Relaxed surfaces of ScZnZr2N2 (P63/mmc)

Miller indices refer to the conventional cell with roughly a = 3.2 Å, c = 19.3 Å. A slab's termination, or an adsorbate's site, needn't be the most stable one. Unless it was free, the lattice is the bulk crystal's, which may come from another functional.

A (10-10) slab (16 N, 8 Sc, 8 Zn and 16 Zr atoms), relaxed in r2SCAN:
48
Lattice="3.2612 0 0 0 19.0522 0 0 0 29.1215" pbc="T T F"
Zr 1.631 2.375 8.684
Zr 1.631 7.151 8.684
N 0 1.136 9.367
N 0 8.39 9.367
Zn 0 4.763 9.472
Sc 1.631 9.593 10.46
Sc 1.631 18.985 10.46
Zr 0 2.467 11.294
Zr 0 7.059 11.294
N 0 10.956 11.348
N 0 17.622 11.348
Zn 1.631 4.763 11.64
N 1.631 1.175 12.213
N 1.631 8.351 12.213
Zr 1.631 12.068 12.275
Zr 1.631 16.511 12.275
Sc 0 9.546 13.183
Sc 0 19.032 13.183
Zn 0 14.289 13.291
Zn 0 4.763 13.585
Zr 1.631 2.488 13.994
Zr 1.631 7.038 13.994
N 1.631 10.852 14.079
N 1.631 17.726 14.079
N 0 1.326 15.043
N 0 8.2 15.043
Zr 0 12.014 15.128
Zr 0 16.564 15.128
Zn 1.631 14.289 15.537
Zn 1.631 4.763 15.83
Sc 1.631 0.02 15.938
Sc 1.631 9.506 15.938
Zr 0 2.541 16.846
Zr 0 6.985 16.846
N 0 10.701 16.909
N 0 17.878 16.909
Zn 0 14.289 17.482
N 1.631 1.43 17.774
N 1.631 8.096 17.774
Zr 1.631 11.993 17.827
Zr 1.631 16.585 17.827
Sc 0 0.067 18.662
Sc 0 9.459 18.662
Zn 1.631 14.289 19.649
N 1.631 10.662 19.755
N 1.631 17.916 19.755
Zr 0 11.901 20.438
Zr 0 16.677 20.438

A (0001) slab (4 N, 2 Sc, 2 Zn and 4 Zr atoms), relaxed in r2SCAN with the first 5 atoms held:
12
Lattice="3.2612 0 0 -1.6306 2.8243 0 0 0 31.8017" pbc="T T F"
Sc 0 0 12.263
N 1.631 0.941 13.59
Zr 0 1.883 14.776
Zn 0 0 17.026
Zr 0 1.883 19.277
Zn 0 0 7.598
Zr 1.631 0.941 9.726
N 0 1.883 10.953
N 1.631 0.941 20.44
Sc 0 0 21.809
N 0 1.883 23.083
Zr 1.631 0.941 24.297

A (20-21) slab (32 N, 16 Sc, 16 Zn and 32 Zr atoms), relaxed in r2SCAN with the first 54 atoms held:
96
Lattice="3.2612 0 0 1.6306 38.2089 0 0 0 30.0901" pbc="T T F"
N 1.631 0.975 11.94
Sc 1.631 28.291 12.077
N 3.261 17.398 12.214
N 1.631 7.829 12.448
Zn 1.631 33.041 12.429
Zr 3.261 21.227 12.497
Zr 1.631 11.658 12.732
Zr 3.261 25.716 12.83
Sc 1.631 37.791 12.781
Zn 3.261 4.332 13.133
Zr 1.631 16.146 13.065
N 3.261 29.545 13.114
N 1.631 19.975 13.349
Sc 3.261 9.082 13.485
N 3.261 36.398 13.622
Zn 3.261 13.833 13.837
Zr 1.631 2.019 13.906
N 1.631 26.829 13.857
Zr 1.631 30.658 14.14
Zr 1.631 6.507 14.238
Sc 3.261 18.583 14.189
N 1.631 10.336 14.522
Zn 3.261 23.333 14.541
Zr 1.631 35.146 14.473
N 3.261 0.767 14.757
Sc 3.261 28.083 14.893
N 1.631 17.19 15.03
Zn 3.261 32.833 15.246
N 3.261 7.62 15.265
Zr 1.631 21.019 15.314
Zr 3.261 11.449 15.549
Zr 1.631 25.507 15.647
Sc 3.261 37.583 15.598
Zn 1.631 4.124 15.95
Zr 3.261 15.938 15.881
N 1.631 29.336 15.93
N 3.261 19.767 16.165
Sc 1.631 8.874 16.302
N 1.631 36.19 16.438
Zr 3.261 1.81 16.722
Zn 1.631 13.624 16.654
N 3.261 26.62 16.673
Sc 1.631 18.374 17.006
Zr 3.261 30.449 16.957
Zr 3.261 6.298 17.055
N 3.261 10.127 17.339
Zr 3.261 34.938 17.29
Zn 1.631 23.124 17.358
N 1.631 0.558 17.573
Sc 1.631 27.874 17.71
N 3.261 16.981 17.847
N 1.631 7.411 18.081
Zr 3.261 20.81 18.131
Zn 1.631 32.624 18.062
Zr 1.631 2.369 8.462
Zr 1.631 6.994 8.805
N 3.261 1.074 9.088
Zn 3.261 4.648 9.086
N 3.261 8.178 9.623
Zr 1.631 21.346 9.86
Sc 3.261 38.021 10.066
Zr 1.631 25.94 10.19
N 3.261 20.071 10.484
Zn 3.261 23.615 10.509
Sc 1.631 9.277 10.783
N 1.631 36.588 10.84
Zn 1.631 4.489 11.039
N 3.261 27.146 10.976
Zr 3.261 2.221 11.103
Zr 3.261 6.725 11.432
Sc 1.631 18.789 11.482
Zr 3.261 35.4 11.644
N 3.261 10.587 11.757
Zn 1.631 23.488 12.465
Sc 1.631 37.384 18.292
Zr 1.631 11.237 18.351
Zr 3.261 25.323 18.482
Zn 3.261 13.473 18.716
Zr 1.631 15.742 18.689
N 3.261 29.054 18.699
N 1.631 19.606 18.937
Sc 3.261 8.68 19.011
N 3.261 36.081 19.298
N 1.631 26.382 19.45
Sc 3.261 18.169 19.707
Zr 1.631 30.269 19.696
Zr 1.631 34.871 20.013
N 1.631 9.809 20.184
Sc 3.261 27.712 20.406
Zn 3.261 32.534 20.46
Zn 1.631 13.339 20.676
N 1.631 16.911 20.697
Zr 3.261 10.983 20.982
Zr 3.261 15.622 21.328
N 1.631 28.858 21.565
Zr 3.261 30.074 22.233

A (10-11) slab (16 N, 8 Sc, 8 Zn and 16 Zr atoms), relaxed in r2SCAN with the first 24 atoms held:
48
Lattice="3.2612 0 0 1.6306 19.2604 0 0 0 29.1045" pbc="T T F"
N 3.261 10.184 12.118
Sc 1.631 18.432 12.389
N 1.631 7.42 12.66
Zn 3.261 3.883 13.088
N 3.261 16.981 13.126
Zr 1.631 11.218 13.223
Zr 1.631 1.519 13.689
Sc 3.261 8.595 13.786
Zr 1.631 15.671 13.883
Zr 1.631 5.971 14.349
N 3.261 0.208 14.446
Zn 3.261 13.306 14.484
N 1.631 9.769 14.912
Sc 3.261 18.018 15.183
N 3.261 7.006 15.454
Zn 1.631 3.469 15.881
N 1.631 16.567 15.92
Zr 3.261 10.804 16.017
Zr 3.261 1.105 16.483
Sc 1.631 8.181 16.58
Zr 3.261 15.256 16.677
Zr 3.261 5.557 17.143
N 3.261 19.054 17.24
Zn 1.631 12.892 17.278
Zr 1.631 2.232 8.302
N 3.261 0.896 8.812
Zr 1.631 6.826 8.97
Zn 3.261 4.454 9.128
Sc 3.261 18.815 9.691
N 3.261 7.94 9.847
N 1.631 17.341 10.359
Zr 3.261 1.871 10.918
Zn 1.631 4.146 11.071
Sc 1.631 8.997 11.096
Zr 3.261 16.117 11.094
Zr 3.261 6.382 11.568
N 1.631 0.515 11.66
Zn 1.631 13.823 11.89
N 3.261 9.281 17.652
Sc 1.631 17.623 17.856
N 1.631 6.551 18.192
Zr 1.631 10.418 18.742
N 3.261 16.247 18.763
Sc 3.261 7.803 19.244
Zr 1.631 14.987 19.387
Zn 3.261 12.623 19.667
N 1.631 8.856 20.491
Zr 3.261 10.016 21.253
